Relaxed structures from a DFT study of Bi on S's site in free-standing monolayer 1T-SnS2

They can include metastable forms and reference structures, such as a clean host or a free molecule. Learned potentials proposed many of the starting structures, and made any amorphous part.

A slab (BiS71Sn36, charge +1), relaxed in HSE06:
108
Lattice="21.9573 0 0 -10.9787 19.0156 0 0 0 19" pbc="T T F"
S 1.853 0.919 7.617
S 10.954 16.645 7.737
S -0.153 4.524 7.796
S -7.349 16.892 7.94
S 5.481 1.089 8.012
S 9.141 1.058 8.035
S 20.107 1.061 7.973
S 3.726 4.287 7.984
S 10.959 10.514 8.045
S 12.801 13.638 7.955
S -5.517 13.726 8.013
S -1.852 13.74 8.039
S 9.103 13.654 8.001
S -3.675 16.915 8.006
S -0.014 16.91 8.039
S 3.637 16.908 8.043
S 7.28 16.88 8
S 12.814 1.061 8.062
S 16.47 1.086 8.091
S 7.302 4.23 8.06
S 10.986 4.222 8.069
S 14.685 4.217 8.138
S -1.901 7.447 8.109
S 1.817 7.414 8.143
S 5.462 7.387 8.092
S 9.138 7.378 8.07
S 12.811 7.366 8.091
S 16.47 7.359 8.134
S 7.289 10.527 8.075
S 14.627 10.525 8.054
S -3.69 10.577 8.069
S -0.023 10.577 8.082
S 3.636 10.558 8.097
S 1.812 13.734 8.057
S 5.464 13.708 8.055
S 18.425 4.162 8.337
Sn 1.64 3.16 8.548
Sn 10.891 18.746 8.929
Sn 12.793 15.757 9.315
Sn -5.495 15.829 9.435
Sn 9.071 15.764 9.405
Sn -7.314 18.999 9.368
Sn 5.515 3.168 9.515
Sn 9.163 3.159 9.499
Sn 12.818 3.158 9.533
Sn 7.319 6.341 9.52
Sn 10.975 6.325 9.531
Sn -0.089 6.414 9.537
Sn 5.468 9.511 9.55
Sn 9.134 9.487 9.524
Sn 12.794 9.482 9.519
Sn 16.445 9.513 9.536
Sn -1.868 9.551 9.548
Sn 7.284 12.642 9.509
Sn 10.954 12.63 9.455
Sn -3.682 12.687 9.493
Sn -0.023 12.694 9.508
Sn 3.634 12.684 9.524
Sn 14.621 12.651 9.47
Sn -1.842 15.847 9.477
Sn 1.814 15.849 9.497
Sn 5.457 15.834 9.48
Sn -3.653 19.002 9.474
Sn 0.001 19.013 9.494
Sn 3.661 19.009 9.517
Sn 7.311 19.009 9.48
Sn 16.485 3.156 9.645
Sn 14.632 6.324 9.583
Sn 3.648 6.384 9.56
Sn 18.272 6.366 9.644
Sn 1.802 9.55 9.565
Sn -1.765 3.169 9.946
S -9.339 18.174 10.648
S 10.98 14.823 10.825
S 9.25 17.936 10.754
S 7.323 2.091 10.94
S 9.142 11.621 10.95
S 12.781 11.634 10.93
S -7.393 14.844 10.866
S -3.698 14.808 10.922
S -0.026 14.806 10.948
S 7.316 14.774 10.93
S -5.554 17.934 10.868
S 5.501 17.917 10.938
S -1.857 17.952 10.935
S 10.962 2.095 10.96
S 14.603 2.081 11.007
S 5.443 5.256 10.961
S 9.122 5.261 10.967
S 12.779 5.265 11
S 7.303 8.435 10.984
S 10.958 8.443 10.976
S -3.712 8.536 11.022
S -0.021 8.514 11
S 3.65 8.463 11.02
S 14.609 8.466 10.997
S 5.471 11.623 10.986
S -5.533 11.669 10.954
S -1.86 11.667 10.972
S 1.81 11.659 10.99
S 3.645 14.794 10.956
S 1.816 17.95 10.954
S 3.863 1.945 11.056
S 18.195 1.964 11.112
S 16.44 5.29 11.08
S -1.837 5.544 11.149
S 1.775 5.494 11.174
Bi 1.422 2.953 11.383

A slab (BiS71Sn36, net moment 1 μB), relaxed in HSE06:
108
Lattice="21.9573 0 0 -10.9787 19.0156 0 0 0 19" pbc="T T F"
S 10.98 16.816 7.615
S 1.844 1.094 7.735
S 5.492 1.072 7.72
S 9.147 1.059 7.686
S 12.809 1.059 7.683
S 16.467 1.073 7.714
S 20.119 1.095 7.736
S 7.297 4.232 7.739
S 10.977 4.232 7.7
S 14.657 4.233 7.733
S 9.138 7.39 7.725
S 12.816 7.391 7.723
S -3.654 10.556 7.739
S 0.001 10.552 7.75
S 3.655 10.555 7.741
S 7.311 10.551 7.72
S 10.978 10.553 7.707
S 14.646 10.552 7.719
S -5.489 13.729 7.704
S -1.829 13.726 7.703
S 1.83 13.725 7.702
S 5.49 13.729 7.703
S 9.142 13.713 7.69
S 12.816 13.712 7.691
S -7.321 16.911 7.704
S -3.659 16.904 7.69
S 0 16.9 7.682
S 3.66 16.904 7.686
S 7.324 16.912 7.701
S -1.823 7.385 7.819
S 1.824 7.384 7.821
S 5.465 7.376 7.774
S 16.49 7.378 7.769
S -0.001 4.248 7.892
S 3.597 4.204 7.875
S 18.361 4.204 7.871
Sn 10.982 18.907 8.947
Sn 7.324 0 9.146
Sn 10.979 0 9.128
Sn 14.634 0.001 9.14
Sn 12.802 3.166 9.147
Sn 10.979 12.665 9.146
Sn -9.128 15.817 9.13
Sn -5.48 15.845 9.145
Sn -1.827 15.845 9.137
Sn 1.828 15.846 9.135
Sn 5.482 15.847 9.14
Sn 9.13 15.818 9.13
Sn 3.672 0.013 9.171
Sn 18.288 0.017 9.165
Sn 5.509 3.165 9.225
Sn 9.155 3.166 9.151
Sn 16.447 3.166 9.218
Sn 7.319 6.339 9.201
Sn 10.978 6.338 9.164
Sn 14.637 6.339 9.196
Sn -5.489 9.511 9.19
Sn -1.83 9.513 9.219
Sn 1.83 9.513 9.22
Sn 5.488 9.511 9.193
Sn 9.148 9.503 9.168
Sn 12.808 9.503 9.167
Sn -7.313 12.668 9.157
Sn -3.656 12.677 9.163
Sn 0.001 12.678 9.165
Sn 3.657 12.678 9.162
Sn 7.313 12.669 9.157
Sn 0 6.344 9.313
Sn -3.66 6.356 9.277
Sn 3.658 6.354 9.283
Sn -1.826 3.175 9.393
Sn 1.823 3.17 9.387
S 7.37 2.097 10.62
S 10.98 2.104 10.591
S 14.588 2.098 10.614
S 9.162 5.275 10.618
S 12.795 5.275 10.616
S 7.332 8.463 10.637
S 10.978 8.454 10.616
S 14.624 8.462 10.634
S -5.497 11.64 10.622
S -1.832 11.647 10.632
S 1.833 11.648 10.632
S 5.498 11.642 10.622
S 9.153 11.628 10.606
S 12.804 11.627 10.605
S -7.321 14.792 10.601
S -3.656 14.794 10.598
S 0.001 14.8 10.595
S 3.658 14.796 10.596
S 7.321 14.794 10.599
S 10.979 14.799 10.575
S -5.482 17.938 10.6
S 5.484 17.94 10.595
S -9.196 17.968 10.561
S -1.823 17.955 10.586
S 1.827 17.955 10.583
S 9.197 17.972 10.56
S 3.795 2.049 10.704
S 18.158 2.051 10.7
S 5.522 5.283 10.684
S 16.435 5.284 10.678
S -3.687 8.501 10.68
S 0 8.501 10.698
S 3.686 8.502 10.683
S -1.868 5.392 10.793
S 1.864 5.388 10.794
Bi -0.005 2.072 11.385

A slab (BiS71Sn36, net moment 1 μB), relaxed in HSE06:
108
Lattice="21.9573 0 0 -10.9787 19.0156 0 0 0 19" pbc="T T F"
S 1.965 1.078 7.624
S 3.864 4.365 7.74
S 19.807 1.022 7.785
S 5.494 1.063 7.936
S -0.021 4.253 7.946
S 9.148 1.057 8.011
S 7.386 4.261 7.955
S 1.834 7.422 7.99
S 5.536 7.45 7.99
S 9.183 7.416 8.037
S -0.007 10.567 8.03
S 3.667 10.585 8.042
S -5.489 13.709 8.026
S -1.837 13.723 8.03
S 1.825 13.724 8.048
S 10.984 16.803 7.96
S -7.352 16.883 7.995
S -3.662 16.894 8
S -0.016 16.903 8.036
S 12.788 1.055 8.068
S 16.393 1.065 8.103
S 11.009 4.236 8.051
S 14.667 4.226 8.126
S 16.496 7.344 8.124
S -1.851 7.363 8.073
S 12.836 7.384 8.084
S -3.662 10.546 8.05
S 14.653 10.546 8.061
S 7.341 10.595 8.065
S 10.985 10.57 8.065
S 5.487 13.737 8.091
S 9.144 13.725 8.088
S 12.801 13.722 8.055
S 3.646 16.899 8.082
S 7.279 16.896 8.134
S 18.41 4.148 8.302
Sn -0.079 0.138 8.553
Sn 2.009 3.356 8.934
Sn 5.547 3.197 9.326
Sn 3.692 6.421 9.395
Sn 7.346 6.361 9.447
Sn -7.293 18.996 9.373
Sn -3.648 19.008 9.433
Sn 18.199 0.017 9.53
Sn 9.159 3.176 9.468
Sn 12.796 3.166 9.533
Sn 0.002 6.33 9.465
Sn 10.993 6.344 9.512
Sn -5.475 9.489 9.523
Sn -1.822 9.493 9.503
Sn 1.829 9.523 9.468
Sn 5.505 9.535 9.496
Sn 9.161 9.515 9.515
Sn 12.819 9.502 9.525
Sn -7.302 12.656 9.495
Sn -3.657 12.662 9.485
Sn -0.007 12.672 9.486
Sn 3.648 12.678 9.514
Sn 7.312 12.677 9.545
Sn 10.982 12.663 9.521
Sn -9.128 15.81 9.512
Sn -5.48 15.831 9.469
Sn -1.837 15.838 9.472
Sn 1.809 15.839 9.505
Sn -0.016 19.01 9.493
Sn 3.611 19.007 9.548
Sn 16.443 3.159 9.631
Sn -3.638 6.314 9.624
Sn 14.65 6.332 9.574
Sn 5.45 15.832 9.564
Sn 9.115 15.814 9.562
Sn -1.787 3.099 9.893
S 3.444 2.15 10.655
S 1.893 5.192 10.752
S 5.464 5.256 10.823
S 7.241 2.126 10.868
S 9.127 5.286 10.925
S 0.048 8.439 10.925
S 3.669 8.436 10.919
S 7.323 8.433 10.94
S -1.826 11.621 10.943
S 1.822 11.612 10.945
S -7.305 14.765 10.942
S -3.657 14.789 10.93
S -0.028 14.78 10.941
S -5.491 18.021 10.874
S -1.858 17.963 10.92
S 10.925 2.106 10.952
S 14.544 2.097 11.017
S 12.784 5.283 10.99
S 10.973 8.447 10.97
S -3.652 8.473 10.993
S 14.645 8.459 10.992
S -5.478 11.622 10.952
S 5.482 11.617 10.977
S 9.156 11.619 10.98
S 12.817 11.633 10.964
S 3.625 14.765 10.986
S 7.291 14.759 11.024
S 11.011 14.798 10.971
S -8.906 17.862 11.033
S 5.427 17.931 11.001
S 1.778 17.951 10.972
S 18.088 1.975 11.132
S 16.451 5.29 11.066
S -1.755 5.429 11.09
S 8.939 17.921 11.182
Bi -0.043 0.49 11.376

A slab (BiS71Sn36, charge -1), relaxed in HSE06:
108
Lattice="21.9573 0 0 -10.9787 19.0156 0 0 0 19" pbc="T T F"
S -1.831 13.733 7.642
S 1.833 13.732 7.645
S 0 16.906 7.644
S 9.145 1.059 7.675
S 12.812 1.059 7.674
S 16.474 1.059 7.75
S 7.294 4.223 7.733
S 10.978 4.229 7.687
S 14.661 4.223 7.727
S -1.828 7.387 7.749
S 5.475 7.375 7.733
S 9.141 7.391 7.701
S 12.815 7.391 7.697
S 16.483 7.375 7.725
S -3.659 10.56 7.669
S 0.001 10.558 7.671
S 3.66 10.559 7.676
S 7.321 10.563 7.689
S 10.978 10.572 7.698
S 14.635 10.563 7.682
S -5.494 13.736 7.67
S 5.494 13.735 7.676
S 9.158 13.755 7.73
S 12.798 13.756 7.728
S -3.664 16.907 7.671
S 3.664 16.905 7.672
S 1.851 1.045 7.846
S 20.107 1.044 7.843
S 5.483 1.061 7.753
S 0.001 4.25 7.845
S 1.831 7.388 7.753
S -7.325 16.908 7.751
S 7.325 16.906 7.751
S 3.609 4.197 7.868
S 18.349 4.196 7.86
S 10.979 16.961 7.863
Sn 10.979 0 9.107
Sn 14.636 -0.002 9.143
Sn 9.153 3.165 9.141
Sn 12.804 3.165 9.139
Sn 10.979 6.339 9.142
Sn -5.487 9.514 9.134
Sn -1.829 9.511 9.14
Sn 1.829 9.511 9.145
Sn 5.488 9.513 9.142
Sn 9.15 9.507 9.143
Sn 12.808 9.508 9.139
Sn -7.313 12.676 9.136
Sn -3.659 12.677 9.101
Sn 0 12.677 9.092
Sn 3.659 12.677 9.108
Sn 7.313 12.676 9.142
Sn -5.486 15.845 9.141
Sn -1.829 15.846 9.092
Sn 1.829 15.846 9.094
Sn 5.486 15.845 9.145
Sn -3.657 19.013 9.145
Sn 18.299 0.001 9.249
Sn 5.502 3.154 9.241
Sn 16.455 3.154 9.234
Sn 7.316 6.337 9.176
Sn 14.642 6.337 9.169
Sn -3.653 6.357 9.233
Sn 3.652 6.358 9.241
Sn 10.979 12.681 9.172
Sn -9.129 15.843 9.236
Sn 9.129 15.843 9.236
Sn 3.659 0.001 9.251
Sn 0 6.338 9.25
Sn 0 0.009 9.37
Sn -1.821 3.165 9.369
Sn 1.822 3.165 9.373
S -0.001 14.789 10.54
S 7.389 2.102 10.623
S 10.979 2.104 10.577
S 14.57 2.103 10.619
S 9.165 5.282 10.599
S 12.794 5.283 10.596
S -3.685 8.516 10.616
S -0.002 8.517 10.62
S 3.684 8.517 10.623
S 7.327 8.465 10.6
S 10.98 8.451 10.591
S 14.632 8.465 10.593
S -5.481 11.625 10.572
S -1.829 11.644 10.558
S 1.827 11.645 10.562
S 5.481 11.625 10.579
S 9.142 11.607 10.598
S 12.817 11.607 10.595
S -7.275 14.735 10.618
S 7.276 14.736 10.622
S -3.639 14.779 10.558
S 3.638 14.78 10.563
S -5.433 17.926 10.621
S -1.81 17.945 10.561
S 1.81 17.946 10.562
S 5.433 17.928 10.62
S 3.816 2.069 10.749
S 18.141 2.071 10.744
S 5.522 5.301 10.663
S 16.435 5.302 10.655
S -1.871 5.439 10.743
S 1.869 5.44 10.749
S 10.979 14.752 10.658
S -9.034 17.846 10.746
S 9.033 17.846 10.745
Bi -0.001 2.113 11.358

A slab (BiS71Sn36, charge +2, net moment 1 μB), relaxed in rev-vdW-DF2:
108
Lattice="22.0974 0 0 -11.0487 19.1369 0 0 0 19" pbc="T T F"
S 3.766 4.345 7.392
S 1.768 1.065 7.46
S 5.533 1.06 7.521
S 5.644 7.546 7.489
S 11.016 16.876 7.491
S 9.224 1.06 7.634
S 7.413 4.273 7.56
S 9.257 7.458 7.619
S 12.893 13.784 7.618
S -7.383 16.989 7.561
S -3.677 16.998 7.628
S 12.908 1.06 7.708
S 20.241 1.126 7.719
S 14.764 4.246 7.737
S -0.093 4.288 7.659
S 11.08 4.254 7.663
S 12.912 7.437 7.683
S 16.574 7.428 7.726
S -3.677 10.62 7.716
S -0.005 10.594 7.741
S 3.659 10.617 7.703
S 11.061 10.627 7.651
S 14.741 10.618 7.676
S 7.379 10.662 7.657
S -5.523 13.809 7.655
S -1.835 13.802 7.697
S 1.835 13.808 7.718
S 5.516 13.822 7.714
S 9.189 13.805 7.658
S 0.008 17.002 7.691
S 3.684 17.015 7.726
S 7.357 17.032 7.719
S 16.586 1.077 7.763
S 18.478 4.215 7.839
S 1.775 7.344 7.758
S -1.856 7.431 7.765
Sn 1.954 3.272 8.689
Sn 3.872 6.508 8.845
Sn 11.01 18.947 8.823
Sn 5.585 3.184 8.976
Sn -7.357 19.124 8.975
Sn 9.234 3.183 9.109
Sn 7.428 6.394 9.054
Sn 11.065 6.381 9.148
Sn 5.555 9.622 9.134
Sn 9.226 9.577 9.132
Sn 11.049 12.743 9.131
Sn -7.364 12.752 9.14
Sn -5.518 15.943 9.103
Sn 9.175 15.901 9.138
Sn 12.898 15.903 9.054
Sn -3.672 19.127 9.084
Sn 12.893 3.185 9.189
Sn 14.714 6.38 9.21
Sn -1.862 9.578 9.239
Sn 1.833 9.57 9.228
Sn 12.894 9.568 9.161
Sn 16.56 9.585 9.195
Sn -3.687 12.761 9.177
Sn -0.004 12.756 9.209
Sn 3.672 12.762 9.2
Sn 7.366 12.76 9.178
Sn -1.84 15.942 9.161
Sn 1.833 15.944 9.203
Sn 5.505 15.942 9.209
Sn 0.002 19.13 9.167
Sn 3.673 19.131 9.225
Sn 7.34 19.134 9.246
Sn 16.558 3.19 9.271
Sn -0.11 6.363 9.286
Sn 18.351 6.406 9.252
Sn -1.828 3.178 9.362
S 3.571 2.176 10.362
S 5.43 5.315 10.448
S -9.282 18.187 10.447
S 7.315 2.142 10.549
S -5.578 18.119 10.539
S 11.015 2.127 10.645
S 9.165 5.309 10.596
S 3.718 8.403 10.575
S 7.357 8.476 10.582
S 11.035 8.506 10.634
S 9.216 11.692 10.637
S 12.884 11.715 10.631
S -7.389 14.939 10.591
S -3.707 14.91 10.634
S 11.064 14.918 10.584
S -1.878 18.088 10.624
S 9.317 18.123 10.585
S 14.703 2.117 10.716
S 1.594 4.917 10.715
S 12.856 5.315 10.673
S 16.532 5.325 10.736
S -3.718 8.548 10.717
S 0.023 8.479 10.727
S 14.714 8.52 10.675
S -5.546 11.731 10.661
S -1.848 11.706 10.697
S 1.849 11.682 10.701
S 5.528 11.68 10.669
S -0.016 14.888 10.679
S 3.676 14.874 10.694
S 7.381 14.888 10.675
S 1.82 18.07 10.687
S 5.525 18.051 10.716
S 18.384 2.083 10.783
S -1.941 5.419 10.815
Bi 0.206 2.876 11.608

A slab (BiS71Sn36, charge +1), relaxed in rev-vdW-DF2:
108
Lattice="22.0974 0 0 -11.0487 19.1369 0 0 0 19" pbc="T T F"
S 1.993 1.096 7.579
S 3.889 4.382 7.705
S 19.927 1.051 7.776
S 5.533 1.075 7.905
S -0.024 4.253 7.924
S 7.446 4.283 7.922
S 11.034 16.895 7.934
S 9.21 1.072 7.99
S 12.872 1.064 8.05
S 11.082 4.26 8.024
S 1.835 7.466 7.959
S 5.571 7.502 7.953
S 9.244 7.463 7.999
S -3.682 10.611 8.03
S -0.018 10.633 8.006
S 3.692 10.65 8.01
S 11.062 10.631 8.022
S 14.744 10.609 8.031
S 7.384 10.66 8.023
S -5.524 13.813 8.004
S -1.851 13.816 8.012
S 1.835 13.824 8.025
S 9.204 13.835 8.043
S 12.883 13.813 8.014
S -7.389 16.98 7.977
S -3.695 17.001 7.981
S -0.01 17.013 8.019
S 16.502 1.082 8.085
S 14.769 4.25 8.105
S -1.869 7.413 8.052
S 12.921 7.434 8.053
S 16.605 7.388 8.103
S 5.519 13.832 8.055
S 3.665 17.013 8.059
S 7.347 17.003 8.106
S 18.534 4.162 8.288
Sn -0.073 0.149 8.545
Sn 2.022 3.378 8.928
Sn 5.594 3.228 9.321
Sn 7.395 6.405 9.444
Sn 3.715 6.465 9.391
Sn -7.335 19.126 9.361
Sn -3.664 19.134 9.446
Sn 11.036 -0.001 9.51
Sn 18.311 0.022 9.547
Sn 9.225 3.201 9.476
Sn 12.881 3.19 9.547
Sn -0.002 6.373 9.476
Sn 11.066 6.386 9.514
Sn -5.509 9.549 9.533
Sn -1.834 9.555 9.516
Sn 1.838 9.584 9.473
Sn 5.538 9.598 9.492
Sn 9.219 9.574 9.506
Sn 12.902 9.561 9.522
Sn -7.348 12.734 9.495
Sn -3.678 12.742 9.5
Sn 11.048 12.738 9.505
Sn -0.007 12.754 9.499
Sn 3.668 12.76 9.517
Sn 7.355 12.758 9.534
Sn -5.506 15.932 9.481
Sn -1.844 15.942 9.49
Sn 1.821 15.942 9.519
Sn 9.168 15.917 9.55
Sn 12.904 15.904 9.503
Sn 16.549 3.184 9.644
Sn -3.659 6.351 9.641
Sn 14.744 6.374 9.585
Sn 5.48 15.935 9.567
Sn 3.634 19.133 9.564
Sn -1.787 3.11 9.902
S 3.401 2.164 10.684
S 1.907 5.208 10.779
S 7.283 2.148 10.908
S 5.496 5.287 10.855
S -5.535 18.127 10.909
S 10.988 2.126 11
S 9.182 5.32 10.961
S 12.864 5.321 11.034
S -3.671 8.532 11.04
S 0.046 8.497 10.968
S 3.697 8.492 10.951
S 7.363 8.495 10.968
S 11.045 8.513 11
S 14.731 8.525 11.032
S -5.519 11.703 10.996
S -1.837 11.693 10.991
S 1.837 11.685 10.985
S 5.518 11.689 11.007
S 9.215 11.698 11.002
S 12.893 11.711 10.992
S -7.351 14.878 10.972
S -3.69 14.893 10.978
S -0.022 14.879 10.991
S 3.647 14.862 11.026
S 7.361 14.868 11.047
S 11.052 14.914 10.986
S 5.474 18.044 11.046
S -1.872 18.082 10.971
S 1.794 18.06 11.022
S 14.648 2.118 11.066
S 16.559 5.319 11.115
S -1.757 5.459 11.137
S -8.943 17.963 11.093
S 18.209 1.991 11.179
S 9.005 17.99 11.21
Bi 0.006 0.444 11.421

A slab (BiS71Sn36, net moment 1 μB), relaxed in rev-vdW-DF2:
108
Lattice="22.0974 0 0 -11.0487 19.1369 0 0 0 19" pbc="T T F"
S 1.84 1.02 7.684
S 5.52 1.062 7.705
S 9.211 1.066 7.708
S 12.901 1.064 7.733
S -0.036 4.276 7.678
S 3.725 4.277 7.651
S 7.373 4.253 7.703
S 11.055 4.251 7.72
S -1.857 7.447 7.699
S 1.839 7.441 7.702
S 5.529 7.448 7.702
S 9.207 7.442 7.712
S 12.89 7.435 7.717
S 16.568 7.429 7.716
S -3.684 10.634 7.679
S 0.002 10.636 7.687
S 3.688 10.634 7.707
S 7.368 10.637 7.719
S 11.043 10.635 7.717
S 14.723 10.627 7.692
S -5.524 13.82 7.68
S -1.836 13.825 7.683
S 1.851 13.828 7.703
S 5.53 13.83 7.733
S 12.876 13.824 7.718
S -7.37 16.995 7.702
S -3.679 17.011 7.688
S 0.01 17.016 7.703
S 3.696 17.018 7.74
S 16.588 1.066 7.793
S 20.242 1.053 7.822
S 14.75 4.245 7.752
S 18.447 4.225 7.816
S 9.21 13.84 7.753
S 7.376 17.022 7.793
S 11.041 17.053 7.821
Sn 1.878 3.212 9.009
Sn 14.735 0 9.241
Sn 5.544 3.182 9.178
Sn 9.212 3.186 9.197
Sn 12.887 3.188 9.218
Sn -3.693 6.405 9.224
Sn -0.02 6.387 9.185
Sn 3.686 6.4 9.176
Sn 7.368 6.38 9.192
Sn 11.048 6.379 9.202
Sn 14.728 6.38 9.217
Sn -5.526 9.578 9.174
Sn -1.845 9.576 9.171
Sn 1.837 9.578 9.181
Sn 5.524 9.574 9.196
Sn 9.207 9.567 9.202
Sn 12.888 9.567 9.193
Sn -7.359 12.751 9.175
Sn -3.682 12.759 9.162
Sn 0.001 12.762 9.172
Sn 3.683 12.762 9.197
Sn 7.362 12.756 9.217
Sn 11.048 12.754 9.219
Sn -9.19 15.925 9.228
Sn -5.52 15.941 9.173
Sn -1.838 15.947 9.173
Sn 1.845 15.95 9.197
Sn 5.526 15.95 9.24
Sn -7.371 19.116 9.19
Sn -3.678 19.128 9.183
Sn 0.003 19.135 9.198
Sn 18.424 0.004 9.31
Sn -1.836 3.204 9.324
Sn 16.562 3.186 9.28
Sn 9.198 15.939 9.282
Sn -11.035 19.132 9.334
S 3.651 2.137 10.643
S 1.835 5.285 10.64
S 7.361 2.123 10.676
S 11.032 2.123 10.69
S 14.689 2.129 10.732
S 5.507 5.306 10.659
S 9.197 5.313 10.681
S 12.877 5.32 10.696
S 16.562 5.341 10.722
S -1.865 5.453 10.73
S 0.006 8.521 10.66
S 3.677 8.503 10.675
S 7.359 8.498 10.68
S 11.046 8.503 10.683
S 14.731 8.518 10.676
S -3.699 8.553 10.671
S -5.519 11.697 10.654
S -1.841 11.702 10.652
S 1.836 11.698 10.668
S 5.513 11.682 10.69
S 9.204 11.68 10.696
S 12.901 11.687 10.677
S -7.332 14.845 10.673
S 7.346 14.845 10.732
S -3.677 14.881 10.653
S -0.005 14.882 10.665
S 3.669 14.874 10.695
S 11.065 14.86 10.724
S -9.1 17.982 10.735
S -5.508 18.071 10.662
S -1.841 18.068 10.669
S 1.826 18.067 10.696
S 5.498 18.059 10.744
S 18.336 2.114 10.811
S 9.154 18.007 10.813
Bi 0.056 2.162 11.349

A slab (BiS71Sn36, charge -1), relaxed in rev-vdW-DF2:
108
Lattice="22.0974 0 0 -11.0487 19.1369 0 0 0 19" pbc="T T F"
S 9.202 1.067 7.647
S 12.894 1.067 7.643
S -3.683 10.626 7.647
S 0 10.623 7.644
S 3.683 10.625 7.647
S -5.529 13.824 7.646
S -1.845 13.819 7.616
S 1.844 13.819 7.615
S 5.529 13.822 7.643
S -3.69 17.015 7.643
S -0.001 17.014 7.615
S 3.689 17.014 7.638
S 5.516 1.069 7.721
S 16.582 1.069 7.715
S 7.342 4.252 7.703
S 11.048 4.257 7.661
S 14.754 4.253 7.698
S -1.841 7.432 7.72
S 1.843 7.432 7.722
S 5.512 7.421 7.703
S 9.2 7.438 7.677
S 12.896 7.438 7.676
S 16.585 7.422 7.7
S 7.369 10.628 7.661
S 11.049 10.639 7.675
S 14.728 10.629 7.661
S 9.219 13.841 7.697
S 12.879 13.841 7.699
S -7.374 17.016 7.719
S 7.375 17.015 7.714
S 1.863 1.052 7.799
S 20.236 1.052 7.796
S 3.634 4.224 7.828
S 18.465 4.225 7.823
S 0.001 4.277 7.8
S 11.05 17.068 7.822
Sn 7.367 -0.002 9.15
Sn 11.049 -0.001 9.111
Sn 14.731 -0.002 9.144
Sn 9.211 3.184 9.148
Sn 12.886 3.184 9.144
Sn -5.522 9.574 9.146
Sn -1.841 9.57 9.149
Sn 1.841 9.57 9.15
Sn 5.522 9.574 9.147
Sn -7.359 12.757 9.146
Sn -3.682 12.758 9.113
Sn 0 12.758 9.098
Sn 3.682 12.758 9.111
Sn 7.359 12.757 9.144
Sn -5.522 15.948 9.148
Sn -1.842 15.947 9.098
Sn 1.842 15.947 9.096
Sn 5.523 15.947 9.143
Sn 3.679 0.002 9.248
Sn 18.419 0.002 9.242
Sn 5.535 3.175 9.241
Sn 16.561 3.175 9.234
Sn -3.676 6.396 9.237
Sn 0 6.375 9.249
Sn 3.677 6.396 9.241
Sn 7.362 6.376 9.184
Sn 11.049 6.379 9.154
Sn 14.736 6.376 9.18
Sn 9.207 9.568 9.154
Sn 12.89 9.568 9.153
Sn 11.049 12.763 9.179
Sn -9.189 15.945 9.236
Sn 9.189 15.945 9.233
Sn 0 0.011 9.355
Sn -1.832 3.184 9.357
Sn 1.831 3.184 9.36
S 11.05 2.115 10.616
S 9.222 5.314 10.642
S 12.877 5.313 10.639
S 7.371 8.519 10.642
S 11.049 8.506 10.637
S 14.726 8.518 10.64
S -5.515 11.7 10.617
S -1.839 11.718 10.602
S 1.839 11.719 10.601
S 5.515 11.701 10.616
S 9.198 11.684 10.639
S 12.899 11.684 10.639
S -3.662 14.875 10.601
S 0.001 14.885 10.579
S 3.662 14.876 10.598
S -1.822 18.06 10.601
S 1.824 18.06 10.598
S 7.432 2.117 10.66
S 14.666 2.117 10.655
S 5.553 5.332 10.701
S 16.545 5.331 10.696
S -3.708 8.566 10.658
S 0 8.565 10.659
S 3.708 8.568 10.66
S -7.326 14.832 10.657
S 7.325 14.832 10.654
S 11.048 14.852 10.695
S -5.473 18.044 10.658
S 5.473 18.044 10.651
S 3.835 2.082 10.779
S 18.262 2.082 10.774
S -1.881 5.469 10.778
S 1.88 5.469 10.78
S -9.095 17.963 10.776
S 9.093 17.963 10.773
Bi -0.001 2.124 11.385
